Relaxed structures from a DFT study of Ir(Me-amd) adsorbed on Si-terminated IrSi(011) (axes b < a < c)

They can include metastable forms and reference structures, such as a clean host or a free molecule. Learned potentials proposed many of the starting structures, and made any amorphous part.

A slab (C4H9Ir49N2Si48), relaxed in rev-vdW-DF2 with the first 48 atoms held:
112
Lattice="13.176 0 0 -5.5698 11.9409 0 0 0 27.5" pbc="T T F"
Si 6.923 2.416 6
Si -0.296 2.818 6
Si 2.237 5.401 6
Si 8.194 5.803 6
Si -2.449 8.386 6
Si 3.507 8.788 6
Si 6.04 11.371 6
Si -1.179 11.774 6
Ir 0.398 0.6 6.788
Ir 4.62 2.107 6.788
Ir 8.888 3.585 6.788
Ir -0.066 5.092 6.788
Ir 4.201 6.571 6.788
Ir 8.423 8.078 6.788
Ir -0.485 9.556 6.788
Ir 3.737 11.063 6.788
Ir 6.696 0.194 7.05
Ir 10.963 1.672 7.05
Ir 2.009 3.179 7.05
Ir 6.277 4.657 7.05
Ir -2.677 6.164 7.05
Ir 1.59 7.643 7.05
Ir 5.812 9.15 7.05
Ir -3.096 10.628 7.05
Si 2.703 0.961 7.837
Si 8.66 1.364 7.837
Si 11.193 3.947 7.837
Si 3.973 4.349 7.837
Si 6.506 6.932 7.837
Si -0.713 7.334 7.837
Si 1.82 9.917 7.837
Si 7.777 10.319 7.837
Si 12.434 0.724 8.916
Si 5.215 1.126 8.916
Si 7.747 3.709 8.916
Si 0.528 4.111 8.916
Si 3.061 6.694 8.916
Si 9.018 7.096 8.916
Si -1.625 9.68 8.916
Si 4.331 10.082 8.916
Ir 10.131 0.415 9.704
Ir 1.222 1.894 9.704
Ir 5.444 3.401 9.704
Ir 9.712 4.879 9.704
Ir 0.758 6.386 9.704
Ir 5.025 7.864 9.704
Ir -3.929 9.371 9.704
Ir 0.339 10.849 9.704
Ir 7.527 1.508 9.921
Ir -1.373 2.985 9.92
Ir 2.839 4.489 9.924
Ir 7.113 5.953 9.903
Ir -1.851 7.477 9.919
Ir 2.436 8.982 9.944
Ir 6.629 10.441 9.912
Ir -2.257 11.934 9.905
Si 9.512 2.655 10.75
Si -1.181 5.267 10.749
Si 4.83 5.621 10.743
Si 7.341 8.221 10.734
Si 0.125 8.627 10.739
Si -4.55 11.603 10.717
Si 3.511 2.272 10.752
Si 2.601 11.261 10.771
Si 3.883 8.03 11.841
Si 5.241 11.414 11.757
Si 0.136 2.152 11.862
Si 6.142 2.474 11.881
Si 8.6 5.12 11.894
Si 1.444 5.467 11.884
Si -3.281 8.477 11.933
Si -0.772 11.094 11.886
Ir 11.011 1.817 12.541
Ir 2.162 3.257 12.621
Ir 6.302 4.818 12.589
Ir -2.541 6.244 12.607
Ir 1.582 7.803 12.585
Ir 5.913 9.169 12.576
Ir -3.1 10.803 12.557
Ir 6.886 0.261 12.657
Ir 4.208 1.33 12.803
Ir 8.381 2.844 12.802
Ir -0.491 4.325 12.803
Ir 3.681 5.836 12.797
Ir 7.987 7.328 12.806
Ir -1.022 8.852 12.794
Ir 3.335 10.185 12.757
Ir 7.513 11.836 12.792
Si 1.871 1.038 13.437
Si 4.432 3.604 13.432
Si 10.356 4.001 13.416
Si -0.284 6.606 13.413
Si 0.977 9.986 13.421
Si 5.657 6.986 13.452
Si 8.116 9.633 13.621
Si 8.981 0.702 13.729
Ir 5.247 11.329 14.164
H 9.223 7.984 15.359
N 8.07 9.729 15.44
H 11.67 1.687 15.652
N 6.642 11.61 15.682
C 8.919 8.728 16.11
C 7.555 10.758 16.161
C 12.044 0.959 16.381
H -3.343 9.177 16.531
H -0.18 1.341 16.78
H 8.367 8.198 16.901
H 11.307 0.878 17.196
H -4.097 11.395 17.547
C -5.103 10.943 17.565
H 8.164 9.975 18.071
H 7.416 11.577 18.165

A slab (C4H9Ir49N2Si48), relaxed in rev-vdW-DF2 with the first 48 atoms held:
112
Lattice="13.176 0 0 -5.5698 11.9409 0 0 0 27.5" pbc="T T F"
Si 6.923 2.416 6
Si -0.296 2.818 6
Si 2.237 5.401 6
Si 8.194 5.803 6
Si -2.449 8.386 6
Si 3.507 8.788 6
Si 6.04 11.371 6
Si -1.179 11.774 6
Ir 0.398 0.6 6.788
Ir 4.62 2.107 6.788
Ir 8.888 3.585 6.788
Ir -0.066 5.092 6.788
Ir 4.201 6.571 6.788
Ir 8.423 8.078 6.788
Ir -0.485 9.556 6.788
Ir 3.737 11.063 6.788
Ir 6.696 0.194 7.05
Ir 10.963 1.672 7.05
Ir 2.009 3.179 7.05
Ir 6.277 4.657 7.05
Ir -2.677 6.164 7.05
Ir 1.59 7.643 7.05
Ir 5.812 9.15 7.05
Ir -3.096 10.628 7.05
Si 2.703 0.961 7.837
Si 8.66 1.364 7.837
Si 11.193 3.947 7.837
Si 3.973 4.349 7.837
Si 6.506 6.932 7.837
Si -0.713 7.334 7.837
Si 1.82 9.917 7.837
Si 7.777 10.319 7.837
Si 12.434 0.724 8.916
Si 5.215 1.126 8.916
Si 7.747 3.709 8.916
Si 0.528 4.111 8.916
Si 3.061 6.694 8.916
Si 9.018 7.096 8.916
Si -1.625 9.68 8.916
Si 4.331 10.082 8.916
Ir 10.131 0.415 9.704
Ir 1.222 1.894 9.704
Ir 5.444 3.401 9.704
Ir 9.712 4.879 9.704
Ir 0.758 6.386 9.704
Ir 5.025 7.864 9.704
Ir -3.929 9.371 9.704
Ir 0.339 10.849 9.704
Ir 3.314 -0.001 9.92
Ir 7.525 1.503 9.924
Ir -1.377 2.968 9.903
Ir 2.835 4.492 9.919
Ir 7.123 5.996 9.944
Ir -1.86 7.456 9.912
Ir 2.429 8.948 9.906
Ir 6.644 10.464 9.921
Si 3.505 2.281 10.749
Si 9.517 2.636 10.743
Si -1.149 5.236 10.733
Si 4.811 5.642 10.739
Si 0.136 8.618 10.718
Si -4.547 11.611 10.75
Si 7.288 8.276 10.77
Si 2.627 11.227 10.752
Si 8.569 5.044 11.841
Si -3.248 8.428 11.756
Si 0.11 2.134 11.894
Si 6.13 2.481 11.884
Si 1.405 5.492 11.933
Si 3.913 8.109 11.886
Si -0.747 11.107 11.862
Si 5.258 11.429 11.881
Ir -3.048 10.772 12.542
Ir 6.848 0.271 12.621
Ir 10.988 1.832 12.589
Ir 2.145 3.258 12.607
Ir 6.268 4.817 12.585
Ir -2.577 6.183 12.575
Ir 1.586 7.817 12.559
Ir 6.002 9.216 12.657
Ir 4.196 1.339 12.803
Ir 8.367 2.85 12.797
Ir -0.502 4.342 12.805
Ir 3.664 5.866 12.794
Ir 8.02 7.2 12.756
Ir -0.977 8.851 12.793
Ir 3.324 10.285 12.803
Ir 7.497 11.799 12.802
Si 9.118 0.618 13.432
Si 1.866 1.015 13.416
Si 4.401 3.621 13.413
Si 5.663 7.001 13.42
Si 0.987 9.993 13.438
Si 10.343 4 13.451
Si -0.375 6.648 13.622
Si 8.097 9.657 13.729
Ir -3.244 8.342 14.164
H 0.739 5.001 15.357
N -0.425 6.739 15.441
N -1.856 8.618 15.687
H -2.401 10.634 15.668
C 0.42 5.735 16.111
C -0.946 7.762 16.166
C -2.027 9.903 16.393
H 1.325 6.183 16.551
H -1.078 10.283 16.798
H -0.141 5.192 16.888
H -2.767 9.815 17.206
C -0.443 7.931 17.577
H 0.57 8.368 17.576
H -0.373 6.958 18.077
H -1.098 8.572 18.173

A slab (C4H9Ir49N2Si48), relaxed in rev-vdW-DF2 with the first 48 atoms held:
112
Lattice="13.176 0 0 -5.5698 11.9409 0 0 0 27.5" pbc="T T F"
Si 6.923 2.416 6
Si -0.296 2.818 6
Si 2.237 5.401 6
Si 8.194 5.803 6
Si -2.449 8.386 6
Si 3.507 8.788 6
Si 6.04 11.371 6
Si -1.179 11.774 6
Ir 0.398 0.6 6.788
Ir 4.62 2.107 6.788
Ir 8.888 3.585 6.788
Ir -0.066 5.092 6.788
Ir 4.201 6.571 6.788
Ir 8.423 8.078 6.788
Ir -0.485 9.556 6.788
Ir 3.737 11.063 6.788
Ir 6.696 0.194 7.05
Ir 10.963 1.672 7.05
Ir 2.009 3.179 7.05
Ir 6.277 4.657 7.05
Ir -2.677 6.164 7.05
Ir 1.59 7.643 7.05
Ir 5.812 9.15 7.05
Ir -3.096 10.628 7.05
Si 2.703 0.961 7.837
Si 8.66 1.364 7.837
Si 11.193 3.947 7.837
Si 3.973 4.349 7.837
Si 6.506 6.932 7.837
Si -0.713 7.334 7.837
Si 1.82 9.917 7.837
Si 7.777 10.319 7.837
Si 12.434 0.724 8.916
Si 5.215 1.126 8.916
Si 7.747 3.709 8.916
Si 0.528 4.111 8.916
Si 3.061 6.694 8.916
Si 9.018 7.096 8.916
Si -1.625 9.68 8.916
Si 4.331 10.082 8.916
Ir 10.131 0.415 9.704
Ir 1.222 1.894 9.704
Ir 5.444 3.401 9.704
Ir 9.712 4.879 9.704
Ir 0.758 6.386 9.704
Ir 5.025 7.864 9.704
Ir -3.929 9.371 9.704
Ir 0.339 10.849 9.704
Ir 7.522 1.495 9.915
Ir -1.376 2.975 9.912
Ir 2.831 4.491 9.928
Ir 7.126 5.969 9.89
Ir -1.854 7.471 9.912
Ir 2.429 8.947 9.909
Ir 6.639 10.453 9.921
Ir -2.261 11.935 9.918
Si 9.505 2.646 10.73
Si -1.188 5.255 10.741
Si 4.827 5.651 10.654
Si 7.302 8.244 10.748
Si 0.125 8.624 10.725
Si 2.633 11.22 10.742
Si -4.552 11.6 10.744
Si 3.515 2.262 10.753
Si 0.089 2.111 11.883
Si 6.114 2.449 11.888
Si 8.591 5.098 11.852
Si 1.395 5.43 11.86
Si 3.922 8.073 11.891
Si -3.247 8.449 11.882
Si -0.787 11.079 11.884
Si 5.251 11.412 11.886
Ir 6.263 4.795 12.409
Ir 1.595 7.782 12.536
Ir 6.843 0.253 12.596
Ir 10.964 1.819 12.579
Ir 2.146 3.22 12.569
Ir -2.544 6.235 12.595
Ir 5.948 9.194 12.63
Ir -3.091 10.78 12.599
Ir 3.646 5.798 12.678
Ir 4.194 1.322 12.826
Ir 8.362 2.853 12.782
Ir -0.511 4.303 12.801
Ir 7.981 7.27 12.782
Ir -1.005 8.826 12.789
Ir 3.307 10.264 12.799
Ir 7.482 11.808 12.798
Si 9.094 0.611 13.415
Si 1.845 1.032 13.433
Si 10.326 4.018 13.412
Si -0.287 6.591 13.412
Si 8.201 9.556 13.419
Si 0.972 9.974 13.406
Si 4.392 3.603 13.488
Si 5.65 6.965 13.5
Ir 5.162 5.195 14.957
H 7.876 3.576 16.154
H 6.619 2.331 16.347
H 2.078 4.635 16.397
H 2.304 6.397 16.491
N 6.008 4.353 16.618
C 6.99 3.296 16.738
N 4.063 5.315 16.711
C 2.637 5.439 16.911
C 4.839 4.389 17.285
H 7.296 3.161 17.789
H 4.015 2.544 17.961
H 2.38 5.421 17.983
C 4.446 3.466 18.387
H 5.316 3.18 18.991
H 3.689 3.922 19.037

A slab (C4H9Ir49N2Si48), relaxed in rev-vdW-DF2 with the first 48 atoms held:
112
Lattice="13.176 0 0 -5.5698 11.9409 0 0 0 27.5" pbc="T T F"
Si 6.923 2.416 6
Si -0.296 2.818 6
Si 2.237 5.401 6
Si 8.194 5.803 6
Si -2.449 8.386 6
Si 3.507 8.788 6
Si 6.04 11.371 6
Si -1.179 11.774 6
Ir 0.398 0.6 6.788
Ir 4.62 2.107 6.788
Ir 8.888 3.585 6.788
Ir -0.066 5.092 6.788
Ir 4.201 6.571 6.788
Ir 8.423 8.078 6.788
Ir -0.485 9.556 6.788
Ir 3.737 11.063 6.788
Ir 6.696 0.194 7.05
Ir 10.963 1.672 7.05
Ir 2.009 3.179 7.05
Ir 6.277 4.657 7.05
Ir -2.677 6.164 7.05
Ir 1.59 7.643 7.05
Ir 5.812 9.15 7.05
Ir -3.096 10.628 7.05
Si 2.703 0.961 7.837
Si 8.66 1.364 7.837
Si 11.193 3.947 7.837
Si 3.973 4.349 7.837
Si 6.506 6.932 7.837
Si -0.713 7.334 7.837
Si 1.82 9.917 7.837
Si 7.777 10.319 7.837
Si 12.434 0.724 8.916
Si 5.215 1.126 8.916
Si 7.747 3.709 8.916
Si 0.528 4.111 8.916
Si 3.061 6.694 8.916
Si 9.018 7.096 8.916
Si -1.625 9.68 8.916
Si 4.331 10.082 8.916
Ir 10.131 0.415 9.704
Ir 1.222 1.894 9.704
Ir 5.444 3.401 9.704
Ir 9.712 4.879 9.704
Ir 0.758 6.386 9.704
Ir 5.025 7.864 9.704
Ir -3.929 9.371 9.704
Ir 0.339 10.849 9.704
Ir 3.321 0.03 9.942
Ir 7.526 1.504 9.913
Ir -1.372 2.98 9.91
Ir 2.85 4.499 9.932
Ir 7.111 5.964 9.942
Ir -1.842 7.479 9.922
Ir 2.426 8.945 9.908
Ir 6.643 10.471 9.921
Si 9.523 2.643 10.749
Si 7.305 8.26 10.745
Si 2.662 11.214 10.736
Si -4.561 11.62 10.742
Si 3.49 2.31 10.796
Si -1.169 5.259 10.755
Si 4.848 5.617 10.8
Si 0.145 8.609 10.755
Si 6.154 2.516 11.748
Si -0.788 11.046 11.84
Si 0.134 2.164 11.894
Si 8.636 5.156 11.878
Si 1.478 5.486 11.882
Si 3.929 8.139 11.886
Si -3.227 8.477 11.889
Si 5.225 11.504 11.94
Ir 6.823 0.269 12.54
Ir 10.98 1.878 12.603
Ir -2.5 6.277 12.611
Ir 1.635 7.832 12.605
Ir 5.961 9.27 12.613
Ir -3.085 10.813 12.586
Ir 2.219 3.278 12.678
Ir 6.373 4.808 12.717
Ir 4.224 1.242 12.786
Ir -0.459 4.343 12.814
Ir 3.713 5.874 12.842
Ir 7.998 7.325 12.793
Ir -0.983 8.862 12.82
Ir 3.318 10.339 12.813
Ir 7.492 11.865 12.806
Ir 8.427 2.934 12.859
Si 1.881 1.06 13.447
Si -0.237 6.617 13.432
Si 5.681 7.041 13.425
Si 8.223 9.611 13.408
Si 0.997 10.012 13.436
Si 10.388 4.067 13.462
Si 9.004 0.713 13.621
Si 4.267 3.764 13.808
Ir 6.143 2.485 14.166
N 8.856 0.664 15.439
H 10.944 0.707 15.467
N 6.571 1.259 15.778
C 10.129 0.32 16.098
C 7.704 0.649 16.155
H 4.703 11.171 16.189
H 4.577 1.679 16.266
H -0.546 11.918 16.504
C 5.376 1.017 16.61
H 10.208 0.796 17.084
H 1.264 11.159 17.502
C 2.134 11.828 17.461
H 3.031 11.216 17.571
H 5.566 1.229 17.674
H 7.635 0.565 18.326
